Relaxed surfaces of Al2FeNi (Fm-3m)

Miller indices refer to the conventional cell with roughly a = 5.7 Å. A slab's termination, or an adsorbate's site, needn't be the most stable one. Unless it was free, the lattice is the bulk crystal's, which may come from another functional.

A (110) slab (16 Al, 8 Fe and 8 Ni atoms), relaxed in RPBE:
32
Lattice="7.0847 0 0 2.2585 6.7151 0 0 0 20.3422" pbc="T T F"
Al 4.703 0.834 6.978
Al 7.053 2.524 6.978
Al 2.29 4.191 6.978
Al 4.64 5.882 6.978
Fe 0 0 7.058
Fe 4.672 3.358 7.058
Ni 2.336 1.679 7.156
Ni 7.007 5.036 7.156
Fe 3.542 0 9.135
Al 1.171 0.84 9.147
Ni 5.878 1.679 9.145
Al 3.501 2.518 9.147
Fe 1.129 3.358 9.135
Al 5.843 4.198 9.147
Ni 3.465 5.036 9.145
Al 8.172 5.875 9.147
Fe 0 0 11.207
Al 4.713 0.84 11.195
Ni 2.336 1.679 11.197
Al 7.043 2.518 11.195
Fe 4.672 3.358 11.207
Al 2.3 4.198 11.195
Ni 7.007 5.036 11.197
Al 4.63 5.875 11.195
Ni 5.878 1.679 13.186
Ni 3.465 5.036 13.186
Fe 3.542 0 13.284
Fe 1.129 3.358 13.284
Al 1.16 0.834 13.365
Al 3.511 2.524 13.365
Al 5.832 4.191 13.365
Al 8.183 5.882 13.365

A (110) slab with H added as an adsorbate (16 Al, 8 Fe, 1 H and 8 Ni atoms), relaxed in RPBE with the first 16 atoms held:
33
Lattice="7.0847 0 0 2.2585 6.7151 0 0 0 20.3422" pbc="T T F"
Al 4.703 0.834 5.728
Al 7.053 2.524 5.728
Al 2.29 4.191 5.728
Al 4.64 5.882 5.728
Fe 0 0 5.808
Fe 4.672 3.358 5.808
Ni 2.336 1.679 5.906
Ni 7.007 5.036 5.906
Fe 3.542 0 7.885
Al 1.171 0.84 7.897
Ni 5.878 1.679 7.895
Al 3.501 2.518 7.897
Fe 1.129 3.358 7.885
Al 5.843 4.198 7.897
Ni 3.465 5.036 7.895
Al 8.172 5.875 7.897
Al 4.71 0.842 9.921
Al 2.302 4.202 9.941
Fe 7.077 0.001 9.957
Ni 2.335 1.681 9.952
Al 7.031 2.515 9.95
Fe 4.665 3.356 9.959
Ni 7.006 5.041 9.953
Al 4.637 5.883 9.96
Ni 3.465 5.058 11.94
Ni 5.827 1.665 11.96
Fe 8.179 3.344 12.026
Fe 3.568 0.036 12.068
Al 1.158 0.83 12.105
Al 3.465 2.567 12.088
Al 5.813 4.207 12.105
Al 8.193 5.838 12.083
H 4.93 0.615 12.977
